Relaxed structures: P6/mmm TaB2(10-11) on I41/amd Mo2N(100)

5 cells of TaB2(10-11) on 2 of Mo2N(100), with [10-1-2] along [010]; the film is strained by +2.7% and +0.1% in the plane and −0.4% along its normal. The learned potential PET-MAD placed the film on the substrate, for up to three pairs of terminations. DFT then relaxed up to 6 Å on each side of the interface, with the rest of the substrate held and the rest of the film rigid, and the same atoms of each slab alone.

The strained slab of P6/mmm TaB2(10-11) alone (60 B and 30 Ta atoms), relaxed in r2SCAN+rVV10:
90
Lattice="-8.5105 0 0 -4.2552 -7.9133 0 0 0 24" pbc="T T F"
B -5.009 -6.877 6.524
B -9.264 -5.294 6.524
B -5.009 -3.711 6.524
B -9.264 -2.129 6.524
B -5.009 -0.546 6.524
B -8.637 -6.878 6.81
B -4.382 -5.295 6.809
B -8.637 -3.712 6.809
B -4.382 -2.13 6.81
B -8.637 -0.547 6.81
Ta -11.082 -6.879 6.942
Ta -6.826 -5.296 6.942
Ta -2.571 -3.714 6.942
Ta -6.826 -2.131 6.942
Ta -2.571 -0.548 6.942
B -7.526 -6.88 8.555
B -3.27 -5.297 8.555
B -7.525 -3.714 8.555
B -3.27 -2.132 8.555
B -7.526 -0.549 8.555
Ta -5.095 -6.89 8.929
Ta -9.35 -5.307 8.929
Ta -5.095 -3.724 8.929
Ta -9.35 -2.142 8.929
Ta -5.095 -0.559 8.929
B -11.183 -6.884 9.234
B -6.928 -5.301 9.234
B -2.672 -3.718 9.234
B -6.928 -2.136 9.234
B -2.672 -0.553 9.234
B -10.027 -6.881 10.612
B -5.772 -5.298 10.612
B -10.027 -3.716 10.612
B -5.772 -2.133 10.612
B -1.517 -0.55 10.612
Ta -7.612 -6.882 10.968
Ta -3.357 -5.299 10.968
Ta -7.612 -3.717 10.968
Ta -3.357 -2.134 10.968
Ta -7.612 -0.552 10.968
B -5.198 -6.886 11.312
B -9.454 -5.303 11.312
B -5.198 -3.721 11.312
B -9.454 -2.138 11.312
B -5.198 -0.555 11.312
B -4.081 -6.886 12.69
B -8.336 -5.303 12.69
B -4.081 -3.721 12.69
B -8.336 -2.138 12.69
B -4.081 -0.555 12.69
Ta -10.182 -6.887 13.032
Ta -5.927 -5.304 13.032
Ta -10.182 -3.721 13.032
Ta -5.927 -2.139 13.032
Ta -1.671 -0.556 13.032
B -7.773 -6.886 13.375
B -3.518 -5.303 13.375
B -7.773 -3.72 13.375
B -3.518 -2.138 13.375
B -7.773 -0.555 13.375
B -6.627 -6.885 14.759
B -10.882 -5.303 14.759
B -6.627 -3.72 14.759
B -2.371 -2.138 14.759
B -6.626 -0.555 14.759
Ta -4.212 -6.887 15.077
Ta -8.467 -5.304 15.077
Ta -4.212 -3.722 15.077
Ta -8.467 -2.139 15.077
Ta -4.212 -0.556 15.077
B -10.288 -6.885 15.435
B -6.033 -5.302 15.435
B -10.288 -3.719 15.435
B -6.033 -2.137 15.435
B -1.777 -0.554 15.435
Ta -6.744 -6.886 17.058
Ta -10.999 -5.303 17.058
Ta -6.744 -3.72 17.058
Ta -2.489 -2.138 17.058
Ta -6.744 -0.555 17.058
B -9.184 -6.886 17.19
B -4.929 -5.303 17.19
B -9.184 -3.721 17.19
B -4.929 -2.138 17.19
B -0.674 -0.555 17.19
B -4.28 -6.886 17.461
B -8.535 -5.303 17.461
B -4.28 -3.721 17.461
B -8.535 -2.138 17.461
B -4.28 -0.555 17.461
